Relaxed structures from a DFT study of an O vacancy near the interface of amorphous HfO2 on monolayer WSe2

They can include metastable forms and reference structures, such as a clean host or a free molecule. Learned potentials proposed many of the starting structures, and made any amorphous part.

A periodic cell (H8Hf50O103Se32W16, charge +2), relaxed in r2SCAN+rVV10:
209
Lattice="13.1978 0 0 0 11.4296 0 0 0 20.1295" pbc="T T T"
Se 8.585 0.706 1.532
Se 6.907 3.547 1.531
Se 10.264 3.539 1.546
Se 8.567 6.412 1.516
Se 11.887 6.401 1.533
Se 10.246 9.3 1.548
Se 1.956 0.687 1.617
Se 5.251 0.72 1.597
Se 11.904 0.719 1.584
Se 0.33 3.539 1.58
Se 3.585 3.509 1.618
Se 1.957 6.412 1.586
Se 5.217 6.406 1.564
Se 0.34 9.279 1.573
Se 3.577 9.3 1.607
Se 6.906 9.291 1.557
W 8.588 2.61 3.19
W 3.59 5.439 3.241
W 0.303 5.452 3.232
W 6.921 5.462 3.179
W 10.227 5.46 3.188
W 5.253 8.335 3.209
W 8.568 8.323 3.178
W 11.886 8.303 3.21
W 6.942 11.193 3.216
W 10.233 11.205 3.219
W 1.949 2.584 3.285
W 5.278 2.622 3.251
W 11.876 2.604 3.254
W 1.961 8.318 3.259
W 0.314 11.163 3.275
W 3.614 11.179 3.28
Se 6.97 3.582 4.85
Se 5.269 6.414 4.833
Se 8.569 6.419 4.835
Se 5.315 0.719 4.921
Se 8.585 0.721 4.882
Se 11.856 0.701 4.928
Se 3.608 3.548 4.926
Se 0.297 3.571 4.932
Se 10.206 3.575 4.882
Se 1.94 6.402 4.902
Se 11.846 6.411 4.888
Se 0.299 9.246 4.924
Se 3.628 9.257 4.924
Se 6.931 9.27 4.864
Se 10.217 9.27 4.854
Se 1.961 0.678 4.955
H 5.786 6.713 7.036
H 2.803 5.635 7.214
O 5.498 3.406 7.266
H 8.558 6.995 7.387
H 0.372 0.368 7.509
O 0.996 2.106 7.738
O 3.536 6.058 7.683
O 0.145 10.87 7.698
O 11.058 2.45 7.858
O 6.125 6.338 7.864
Hf 6.023 1.699 8.1
O 8.462 7.671 8.073
O 2.872 9.371 8.158
O 4.084 0.949 8.265
O 13.151 5.088 8.442
O 8.045 1.327 8.487
O 1.057 7.691 8.543
Hf 12.76 3.215 8.59
Hf 5.025 4.703 8.691
O 11.953 8.652 8.992
O 6.092 11.111 8.951
Hf 2.438 1.876 9.051
O 3.214 3.779 9.12
O 10.725 6.375 9.111
Hf 3.014 7.519 9.084
Hf 0.686 9.675 9.099
O 5.037 8.509 9.333
Hf 4.121 10.47 9.255
Hf 10.008 1.984 9.387
Hf 10.047 8.229 9.407
Hf 6.836 7.464 9.479
O 8.863 3.723 9.633
Hf 12.79 6.693 9.582
O 5.85 2.877 9.706
O 9.936 11.113 9.803
O 2.137 11.376 9.754
O 8.149 9.137 9.934
Hf 7.882 11.196 9.889
O 6.519 5.477 10.132
O 0.878 2.909 10.209
O 4.081 6.023 10.218
O 11.399 3.636 10.317
O 11.742 1.3 10.401
O 1.637 6.222 10.594
O 2.305 9.006 10.597
Hf 10.007 5.154 10.674
O 8.864 6.986 10.891
O 13.13 10.567 10.925
Hf 7.356 3.312 10.978
Hf 2.416 4.351 10.972
O 8.398 1.411 11.112
O 3.203 2.076 11.098
O 13.139 8.019 11.233
O 4.292 10.761 11.332
O 10.495 8.886 11.382
Hf 11.248 11.042 11.447
O 11.648 6.039 11.482
O 6.399 7.826 11.578
O 7.119 10.461 11.708
Hf 12.69 2.624 11.816
Hf 1.793 11.005 11.803
Hf 5.256 6.044 11.887
Hf 1.758 7.724 12.109
Hf 8.447 8.743 12.114
O 8.942 4.251 12.166
O 6.335 1.954 12.339
Hf 4.423 1.319 12.426
O 0.93 4.209 12.366
O 3.826 4.618 12.371
O 6.441 4.482 12.451
O 3.838 7.774 12.495
O 0.822 1.235 12.634
Hf 5.279 9.362 12.574
Hf 11.761 7.657 12.707
O 11.343 1.169 12.868
O 9.409 10.669 12.922
Hf 7.646 0.521 13.124
O 1.456 9.495 13.128
O 11.808 3.705 13.337
O 3.01 0.177 13.357
O 0.463 7.131 13.613
O 11.956 9.594 13.568
O 5.629 11.298 13.585
O 7.138 8.893 13.693
O 8.6 2.199 13.845
Hf 7.822 4.125 13.902
O 3.716 2.486 13.994
Hf 0.095 5.041 14.083
O 5.255 6.252 14.051
O 9.749 8.201 14.058
O 7.962 6.129 14.209
O 11.445 6.208 14.2
Hf 10.574 2.391 14.268
Hf 1.903 1.539 14.448
Hf 4.225 4.383 14.444
O 2.62 5.626 14.493
O 4.821 9.016 14.581
O 0.717 3.137 14.831
Hf 10.317 10.119 14.759
O 6.188 3.712 14.998
Hf 0.438 9.387 14.999
Hf 6.677 7.559 15.111
O 7.685 11.294 15.112
O 9.615 4.227 15.162
Hf 9.728 6.332 15.188
Hf 3.503 7.333 15.153
O 10.135 0.664 15.398
O 1.283 11.279 15.43
Hf 5.606 10.743 15.537
O 2.247 8.76 15.748
O 12.03 10.368 15.905
O 11.535 2.565 16.116
O 13.184 5.186 16.095
O 5.168 7.118 16.33
O 2.361 2.122 16.465
O 8.163 7.202 16.471
O 13.156 7.893 16.456
O 4.264 4.143 16.596
O 6.543 9.332 16.612
O 6.129 1.111 16.674
O 4.034 11.124 16.81
Hf 8.343 0.695 16.903
O 8.175 2.772 16.881
Hf 0.267 3.27 16.9
Hf 6.23 3.315 16.993
O 2.892 6.56 16.957
O 9.678 10.256 17.012
Hf 11.538 0.548 17.087
O 10.156 5.817 17.11
Hf 10.128 3.658 17.323
Hf 1.992 0.154 17.372
O 0.154 1.231 17.563
Hf 12.344 6.294 17.629
Hf 1.686 8.024 17.732
O 6.564 5.136 17.801
O 10.016 1.531 17.983
Hf 3.216 3.131 18.086
O 11.919 4.192 18.093
Hf 4.654 6.333 18.072
O 1.35 9.963 18.246
Hf 8.104 6.412 18.3
Hf 5.072 0.543 18.437
O 1.433 3.788 18.385
O 11.213 7.802 18.429
O 7.404 11.293 18.503
O 5.258 2.603 18.627
Hf 6.772 9.33 18.602
Hf 10.278 9.351 18.717
O 3.134 1.15 18.79
O 0.628 6.738 18.784
O 6.3 7.348 18.844
O 11.808 10.748 18.813
O 8.993 4.574 18.927
O 3.564 7.953 18.862
H 12.746 10.467 18.895
O 8.565 8.354 19.029
O 3.635 4.936 19.194
H 3.99 8.76 19.221
O 5.103 10.143 19.231
H 2.741 5.245 19.43
H 8.488 4.014 19.535

A periodic cell (H8Hf50O103Se32W16, charge +2), relaxed in r2SCAN+rVV10:
209
Lattice="13.1978 0 0 0 11.4296 0 0 0 20.1295" pbc="T T T"
Se 8.647 0.676 1.54
Se 6.962 3.526 1.525
Se 10.31 3.523 1.539
Se 8.627 6.411 1.51
Se 2.004 0.661 1.629
Se 5.297 0.699 1.597
Se 11.957 0.681 1.625
Se 0.379 3.525 1.582
Se 3.631 3.494 1.609
Se 2.007 6.399 1.597
Se 5.271 6.389 1.554
Se 11.943 6.391 1.55
Se 0.383 9.253 1.589
Se 3.623 9.285 1.615
Se 6.974 9.275 1.556
Se 10.306 9.262 1.559
W 5.326 2.604 3.244
W 8.642 2.587 3.188
W 0.356 5.432 3.242
W 3.644 5.422 3.236
W 6.976 5.446 3.169
W 10.276 5.44 3.188
W 5.308 8.317 3.204
W 8.633 8.308 3.192
W 11.93 8.287 3.237
W 6.993 11.179 3.218
W 10.274 11.159 3.239
W 1.997 2.565 3.286
W 11.922 2.597 3.254
W 2.011 8.3 3.272
W 0.378 11.132 3.296
W 3.666 11.162 3.289
Se 7.019 3.565 4.842
Se 5.325 6.394 4.826
Se 8.617 6.395 4.836
Se 5.367 0.708 4.924
Se 8.632 0.703 4.889
Se 11.906 0.685 4.928
Se 0.347 3.549 4.936
Se 3.658 3.532 4.919
Se 10.251 3.558 4.88
Se 1.998 6.379 4.907
Se 11.894 6.381 4.899
Se 0.356 9.221 4.947
Se 3.688 9.236 4.93
Se 10.265 9.243 4.891
Se 6.98 9.254 4.864
Se 2.018 0.664 4.968
H 5.755 6.758 7.053
H 2.797 5.686 7.217
O 5.501 3.431 7.26
H 8.54 6.973 7.395
H 0.38 0.343 7.51
O 0.975 2.066 7.747
O 3.525 6.081 7.717
O 0.152 10.842 7.683
O 10.976 2.554 7.795
O 6.098 6.377 7.876
Hf 5.988 1.713 8.084
O 8.457 7.653 8.079
O 2.849 9.36 8.203
O 4.059 0.946 8.264
O 8.001 1.358 8.465
O 13.139 5.027 8.526
Hf 12.723 3.14 8.594
O 1.054 7.668 8.563
Hf 5.016 4.717 8.687
O 6.064 11.114 8.941
O 11.953 8.639 8.986
Hf 2.425 1.874 9.065
O 3.217 3.772 9.111
O 10.727 6.351 9.127
Hf 2.998 7.508 9.147
Hf 0.69 9.66 9.093
Hf 9.961 2.035 9.321
Hf 4.094 10.478 9.281
Hf 10.053 8.202 9.399
O 5.017 8.512 9.397
Hf 6.835 7.476 9.492
O 8.819 3.76 9.635
Hf 12.79 6.667 9.606
O 5.82 2.88 9.705
O 9.9 11.23 9.713
O 2.12 11.379 9.774
O 8.167 9.163 9.916
Hf 7.838 11.213 9.873
O 11.875 1.333 10.116
O 6.507 5.493 10.126
O 0.907 2.941 10.205
O 4.062 5.979 10.249
O 11.345 3.621 10.343
O 1.647 6.247 10.62
O 2.272 9.02 10.643
Hf 9.989 5.153 10.709
O 8.871 7 10.889
O 13.113 10.559 10.917
Hf 7.318 3.337 10.971
Hf 2.434 4.369 10.964
O 8.309 1.422 11.104
O 3.199 2.07 11.114
O 13.128 8.009 11.261
O 10.515 8.961 11.343
Hf 11.248 11.152 11.251
O 4.252 10.772 11.361
O 11.63 6.042 11.503
O 6.411 7.82 11.602
O 7.068 10.466 11.686
Hf 12.716 2.676 11.754
Hf 1.765 10.973 11.833
Hf 5.245 6.052 11.913
Hf 8.459 8.758 12.103
O 8.943 4.204 12.196
Hf 1.734 7.742 12.168
O 6.298 2.02 12.422
O 0.942 4.238 12.36
O 6.464 4.528 12.445
O 3.838 4.587 12.39
Hf 4.381 1.33 12.479
O 11.226 1.32 12.542
O 3.836 7.774 12.489
Hf 5.276 9.369 12.568
O 0.759 1.214 12.65
Hf 11.731 7.679 12.716
O 9.353 10.656 12.91
Hf 7.606 0.528 13.104
O 1.396 9.494 13.178
O 11.853 3.722 13.32
O 2.962 0.152 13.408
O 5.598 11.297 13.583
O 0.437 7.17 13.679
O 7.151 8.915 13.709
O 11.923 9.499 13.819
O 8.641 2.135 13.9
Hf 7.782 4.035 13.918
O 9.704 8.101 13.851
O 3.611 2.463 14.031
Hf 0.121 5.055 14.107
O 5.214 6.242 14.092
Hf 10.626 2.386 14.166
O 11.462 6.204 14.198
O 7.897 6.038 14.26
Hf 1.807 1.463 14.482
Hf 4.15 4.356 14.453
O 2.57 5.651 14.495
O 4.823 9.013 14.581
O 0.712 3.119 14.817
Hf 10.158 10.044 14.752
O 10.735 0.508 15.022
O 6.114 3.683 14.981
O 9.622 4.187 15.114
Hf 9.722 6.269 15.121
Hf 6.69 7.546 15.088
Hf 0.364 9.239 15.128
O 7.667 11.396 15.092
Hf 3.531 7.329 15.182
Hf 5.539 10.756 15.544
O 1.008 11.228 15.513
O 2.247 8.729 15.759
O 11.512 2.578 16.068
O 13.153 5.12 16.115
O 5.221 7.204 16.376
O 8.254 7.314 16.387
O 11.731 9.869 16.369
O 2.242 2.075 16.502
O 4.192 4.079 16.574
O 0.045 7.752 16.573
O 6.035 1.125 16.668
O 6.555 9.453 16.657
O 9.408 10.399 16.775
O 3.95 11.126 16.803
O 8.096 2.822 16.872
Hf 0.241 3.207 16.884
Hf 11.502 0.532 16.966
Hf 8.181 0.719 16.957
Hf 6.163 3.36 16.999
O 10.131 5.806 17.045
O 2.989 6.541 16.982
Hf 10.089 3.663 17.247
Hf 1.908 0.118 17.441
O 0.048 1.19 17.647
O 6.591 5.202 17.738
O 9.958 1.524 17.77
Hf 12.447 6.16 17.777
Hf 1.762 7.961 17.797
Hf 3.166 3.137 18.101
O 11.866 4.12 18.112
Hf 4.747 6.39 18.123
Hf 8.207 6.48 18.231
Hf 10.528 9.23 18.155
O 1.442 9.884 18.283
Hf 5.013 0.536 18.447
O 1.384 3.81 18.364
O 7.293 0.016 18.592
O 5.21 2.613 18.628
O 11.301 7.569 18.598
Hf 6.876 9.408 18.625
O 3.075 1.149 18.812
O 8.756 8.48 18.797
O 9.002 4.615 18.889
O 0.782 6.63 18.865
O 6.444 7.415 18.853
O 3.652 7.959 18.919
O 11.374 10.878 18.864
O 3.647 4.96 19.156
H 4.079 8.806 19.199
O 5.121 10.124 19.207
H 2.761 5.31 19.372
H 8.478 4.087 19.509
H 11.641 11.325 19.687

A periodic cell (H8Hf50O103Se32W16, charge +2), relaxed in r2SCAN+rVV10:
209
Lattice="13.1978 0 0 0 11.4296 0 0 0 20.1295" pbc="T T T"
Se 1.961 0.593 1.646
Se 5.253 0.645 1.64
Se 8.593 0.602 1.56
Se 11.902 0.598 1.597
Se 0.333 3.441 1.593
Se 3.593 3.425 1.638
Se 10.271 3.441 1.57
Se 6.913 3.452 1.567
Se 1.959 6.324 1.599
Se 5.234 6.317 1.596
Se 8.576 6.314 1.557
Se 11.879 6.318 1.559
Se 0.336 9.186 1.6
Se 6.953 9.184 1.598
Se 10.257 9.186 1.579
Se 3.604 9.222 1.65
W 8.598 2.508 3.215
W 0.303 5.358 3.244
W 6.93 5.365 3.216
W 10.235 5.357 3.219
W 5.279 8.24 3.242
W 8.598 8.224 3.23
W 11.886 8.213 3.249
W 6.951 11.098 3.247
W 10.238 11.089 3.247
W 1.954 2.495 3.303
W 5.279 2.539 3.286
W 11.881 2.499 3.265
W 3.598 5.351 3.261
W 1.968 8.228 3.277
W 0.321 11.069 3.299
W 3.619 11.098 3.317
Se 8.595 0.621 4.909
Se 11.862 0.604 4.946
Se 0.297 3.479 4.941
Se 6.985 3.479 4.88
Se 10.219 3.468 4.903
Se 1.938 6.31 4.912
Se 5.277 6.319 4.866
Se 8.582 6.311 4.877
Se 11.857 6.309 4.915
Se 3.639 9.163 4.946
Se 6.947 9.178 4.902
Se 10.234 9.175 4.911
Se 1.962 0.595 4.982
Se 5.324 0.633 4.955
Se 3.603 3.463 4.951
Se 0.316 9.155 4.951
H 2.882 5.666 7.146
H 5.896 6.676 7.061
O 5.481 3.451 7.27
H 8.55 7.054 7.371
H 0.398 0.397 7.487
O 0.997 2.123 7.718
O 3.589 6.079 7.662
O 0.17 10.896 7.66
O 11.034 2.482 7.823
O 6.197 6.32 7.911
Hf 6.025 1.743 8.091
O 8.459 7.734 8.054
O 2.896 9.407 8.122
O 4.087 0.986 8.253
O 13.129 5.096 8.42
O 8.043 1.356 8.456
O 1.08 7.702 8.499
Hf 12.743 3.224 8.56
Hf 5.041 4.724 8.725
O 11.976 8.689 8.939
Hf 2.439 1.904 9.031
Hf 3.051 7.552 9.033
O 6.088 11.165 8.95
O 3.215 3.816 9.127
O 10.739 6.432 9.098
Hf 0.707 9.69 9.051
Hf 4.134 10.496 9.245
Hf 9.97 2.029 9.35
O 5.078 8.559 9.302
Hf 10.058 8.293 9.368
Hf 12.808 6.725 9.543
Hf 6.869 7.495 9.503
O 8.826 3.756 9.631
O 5.861 2.914 9.704
O 9.926 11.155 9.747
O 2.147 11.402 9.733
O 8.15 9.192 9.926
Hf 7.867 11.237 9.888
O 0.86 2.921 10.181
O 6.534 5.47 10.218
O 4.137 6.132 10.189
O 11.746 1.323 10.338
O 11.363 3.652 10.282
Hf 9.989 5.197 10.625
O 1.654 6.212 10.551
O 2.32 9.011 10.551
O 8.844 7.035 10.817
O 13.139 10.577 10.875
Hf 7.331 3.377 11.025
Hf 2.398 4.346 10.971
O 8.383 1.464 11.085
O 3.184 2.115 11.089
O 13.15 8.015 11.194
O 10.52 8.922 11.323
O 4.268 10.773 11.332
Hf 11.251 11.063 11.353
O 11.626 6.028 11.493
O 6.421 7.87 11.599
O 7.078 10.509 11.704
Hf 12.668 2.618 11.767
Hf 1.788 11.007 11.77
Hf 5.258 6.099 11.896
O 8.874 4.399 12.136
Hf 1.788 7.709 12.056
Hf 8.46 8.765 12.115
O 6.289 1.954 12.289
O 0.902 4.191 12.342
Hf 4.397 1.306 12.4
O 3.792 4.707 12.354
O 3.861 7.809 12.51
O 0.802 1.245 12.591
O 6.352 4.472 12.582
Hf 5.296 9.404 12.614
Hf 11.762 7.642 12.692
O 11.333 1.15 12.839
O 9.386 10.722 12.836
Hf 7.598 0.588 13.091
O 1.514 9.475 13.095
O 2.962 0.209 13.337
O 11.735 3.721 13.252
O 0.498 7.015 13.499
O 12.091 9.555 13.495
O 5.558 11.307 13.613
O 8.602 2.306 13.737
O 7.184 8.973 13.722
O 9.818 8.23 13.849
Hf 7.897 4.269 13.943
O 3.739 2.512 13.966
Hf 0.011 5.022 14.002
O 5.321 6.331 14.067
Hf 10.547 2.406 14.222
O 8.045 6.275 14.205
O 11.444 6.235 14.295
Hf 1.899 1.617 14.397
Hf 4.382 4.385 14.404
O 2.789 5.59 14.588
O 4.88 9.024 14.648
Hf 10.416 10.156 14.557
O 0.645 3.153 14.78
Hf 0.519 9.464 14.94
O 7.507 0.136 15.083
O 6.323 3.744 15.096
Hf 6.67 7.612 15.13
O 9.634 4.294 15.22
Hf 3.539 7.323 15.216
O 10.11 0.698 15.349
Hf 9.747 6.522 15.326
O 1.282 11.366 15.401
Hf 5.614 10.773 15.613
O 2.33 8.828 15.763
O 12.071 10.472 15.794
O 0.105 5.261 16.026
O 11.558 2.573 16.057
O 0.09 7.944 16.278
O 9.391 10.029 16.316
O 2.299 2.174 16.433
O 5.19 7.075 16.394
O 4.311 4.015 16.533
O 8.022 7.102 16.55
O 10.776 7.857 16.733
O 6.566 9.36 16.667
Hf 8.452 0.556 16.872
O 8.187 2.661 16.868
Hf 0.274 3.361 16.863
O 4.001 11.232 16.852
Hf 11.637 0.62 16.98
Hf 6.274 3.283 17.078
O 2.879 6.604 17.058
O 6.353 0.786 17.177
Hf 1.923 0.219 17.346
Hf 10.094 3.598 17.305
O 9.959 5.687 17.296
Hf 12.218 6.38 17.291
O 0.149 1.319 17.635
Hf 1.609 8.07 17.697
O 10.09 1.44 17.932
O 11.919 4.272 17.933
O 6.478 5.05 17.93
Hf 3.196 3.183 18.032
Hf 10.059 9.24 17.981
Hf 4.66 6.425 18.173
O 1.267 10.004 18.177
O 1.448 3.933 18.322
Hf 8.13 6.208 18.355
O 11.619 10.462 18.508
O 8.458 10.616 18.481
Hf 4.869 0.549 18.582
O 5.178 2.564 18.636
Hf 6.96 9.236 18.643
H 12.553 10.18 18.633
O 0.183 7.034 18.676
O 2.964 1.213 18.819
O 6.367 7.335 18.93
O 3.534 8.041 18.889
O 8.937 4.316 18.992
O 8.825 8.039 18.982
O 3.712 4.917 19.201
O 5.469 10.274 19.325
H 2.841 5.207 19.523
H 3.86 8.727 19.49
H 8.461 3.732 19.597

A periodic cell (H8Hf50O103Se32W16, charge +2), relaxed in r2SCAN+rVV10:
209
Lattice="13.1978 0 0 0 11.4296 0 0 0 20.1295" pbc="T T T"
Se 5.267 0.64 1.633
Se 8.63 0.61 1.593
Se 11.922 0.592 1.626
Se 0.357 3.443 1.622
Se 3.614 3.44 1.631
Se 6.934 3.438 1.571
Se 10.309 3.421 1.639
Se 1.975 6.324 1.625
Se 5.232 6.306 1.593
Se 8.597 6.335 1.567
Se 11.912 6.322 1.58
Se 0.352 9.181 1.621
Se 3.604 9.209 1.641
Se 6.952 9.21 1.603
Se 10.275 9.199 1.598
Se 1.985 0.59 1.653
W 8.61 2.507 3.248
W 6.937 5.362 3.209
W 10.262 5.366 3.237
W 5.283 8.239 3.236
W 8.609 8.245 3.237
W 1.986 2.495 3.313
W 5.295 2.54 3.287
W 11.919 2.485 3.305
W 3.61 5.349 3.277
W 0.33 5.362 3.277
W 1.987 8.223 3.297
W 11.899 8.214 3.272
W 0.345 11.065 3.319
W 3.64 11.088 3.32
W 6.968 11.114 3.257
W 10.26 11.089 3.283
Se 8.606 0.622 4.941
Se 6.991 3.491 4.887
Se 10.243 3.475 4.928
Se 1.97 6.31 4.949
Se 5.294 6.323 4.865
Se 8.59 6.318 4.867
Se 11.875 6.311 4.94
Se 6.948 9.186 4.9
Se 10.242 9.17 4.937
Se 1.992 0.591 4.993
Se 5.335 0.635 4.96
Se 11.893 0.594 4.983
Se 0.337 3.472 4.97
Se 3.628 3.462 4.961
Se 0.335 9.151 4.97
Se 3.662 9.16 4.954
H 6.193 6.504 6.952
O 5.529 3.384 7.265
H 8.504 7.123 7.267
H 2.827 5.542 7.536
H 0.449 0.242 7.575
O 3.658 5.999 7.747
O 0.181 10.745 7.687
O 1.038 2.05 7.813
O 10.986 2.483 7.831
O 6.299 6.231 7.875
O 8.419 7.814 7.94
O 2.913 9.442 8.107
Hf 6.086 1.702 8.154
O 4.116 1.018 8.322
O 8.067 1.361 8.516
O 13.137 4.967 8.463
Hf 12.728 3.076 8.617
Hf 5.07 4.637 8.663
O 1.23 7.459 8.656
O 12.006 8.506 8.763
O 10.651 6.331 8.984
Hf 3.194 7.633 8.971
O 6.1 11.169 9.014
Hf 2.481 1.917 9.13
Hf 0.716 9.523 9.085
Hf 10.052 8.212 9.231
O 3.281 3.874 9.299
O 5.116 8.532 9.263
Hf 4.125 10.54 9.299
Hf 9.996 2.046 9.415
Hf 12.686 6.61 9.468
Hf 6.882 7.504 9.461
O 5.933 2.925 9.736
O 8.758 3.79 9.687
O 2.198 11.407 9.733
O 9.947 11.319 9.827
O 8.198 9.24 9.871
Hf 7.886 11.265 9.968
O 11.979 1.326 10.123
O 6.093 5.676 10.187
O 0.916 3.025 10.274
O 11.311 3.608 10.305
O 2.445 8.996 10.527
Hf 9.965 5.156 10.673
O 3.389 6.388 10.693
O 8.778 6.998 10.662
O 13.172 10.442 10.764
O 0.14 7.925 10.997
Hf 7.355 3.351 11.139
O 10.578 8.975 11.101
O 8.357 1.508 11.185
O 3.198 2.076 11.168
Hf 2.467 4.214 11.222
O 11.629 6.138 11.313
Hf 11.356 11.09 11.323
O 4.295 10.789 11.393
O 6.43 7.933 11.573
Hf 12.706 2.54 11.735
O 7.068 10.583 11.739
O 1.151 5.636 11.764
Hf 1.855 10.904 11.756
Hf 5.172 6.216 12.004
Hf 1.913 7.605 12.008
Hf 8.518 8.77 12.005
O 9.016 4.349 12.244
O 4.098 4.463 12.343
O 0.627 0.948 12.424
O 11.173 1.345 12.517
O 6.323 2.057 12.497
O 6.623 4.707 12.518
Hf 11.809 7.769 12.517
Hf 4.405 1.366 12.562
O 3.948 7.968 12.723
Hf 5.407 9.48 12.668
O 9.362 10.671 12.809
O 1.313 3.436 12.941
O 1.553 9.405 13.016
O 11.895 3.862 13.07
Hf 7.708 0.65 13.217
O 2.885 0.255 13.354
O 9.87 8.031 13.413
O 11.969 9.699 13.378
O 0.458 7.335 13.552
Hf 0.193 5.201 13.665
O 7.312 8.966 13.674
O 5.591 11.37 13.704
O 8.724 2.296 13.926
Hf 7.922 4.266 14.046
O 11.565 6.285 14.041
O 3.676 2.497 14.084
O 5.326 6.275 14.062
Hf 1.628 1.676 14.166
Hf 10.819 2.449 14.217
O 2.768 5.781 14.327
Hf 4.298 4.401 14.432
O 8.05 6.242 14.582
Hf 10.247 9.949 14.584
O 12.954 2.218 14.745
O 5.131 9.068 14.754
Hf 0.51 9.22 14.846
O 10.668 0.464 14.986
O 6.234 3.777 15.099
Hf 3.769 7.413 15.09
O 7.596 0.133 15.225
O 9.825 4.328 15.157
Hf 10.001 6.458 15.244
Hf 7.034 7.875 15.302
O 1.02 11.209 15.271
O 0.217 4.854 15.622
O 2.439 8.861 15.613
Hf 5.61 10.872 15.672
O 9.141 8.326 15.814
O 11.763 9.615 15.933
O 1.932 2.275 16.242
O 11.13 2.484 16.268
O 0.391 7.675 16.278
O 5.512 7.091 16.391
O 4.142 4.081 16.516
Hf 13.107 3.037 16.646
O 6.734 9.505 16.77
O 9.562 10.56 16.83
O 3.86 11.263 16.764
O 3.107 6.654 16.871
Hf 11.272 0.406 16.973
O 7.995 2.767 16.977
O 11.146 7.009 16.979
Hf 1.711 0.197 17.125
O 6.052 1.032 17.074
Hf 6.06 3.308 17.107
O 8.891 5.697 17.072
Hf 8.203 0.66 17.23
Hf 9.828 3.722 17.293
Hf 12.97 6.012 17.313
Hf 10.364 8.783 17.525
O 13.089 1.121 17.553
Hf 1.895 8.161 17.641
O 11.697 4.414 17.703
Hf 2.871 3.308 17.908
O 9.906 1.473 18.022
O 1.08 4.133 17.977
Hf 4.729 6.411 18.116
O 1.306 10.01 18.113
O 6.364 5.006 18.156
Hf 4.602 0.613 18.518
O 11.521 10.211 18.515
O 2.695 1.319 18.615
O 4.847 2.65 18.614
Hf 8.009 6.147 18.745
O 0.808 6.901 18.721
O 8.797 8.129 18.665
H 12.463 10.089 18.735
O 3.677 8.066 18.849
Hf 6.921 9.383 18.777
O 7.717 11.179 18.885
O 6.352 7.39 19.014
O 3.402 5.038 19.063
O 9.049 4.384 19.177
H 2.557 5.497 19.236
H 4.133 8.88 19.172
O 5.151 10.225 19.16
H 9.239 3.891 19.989
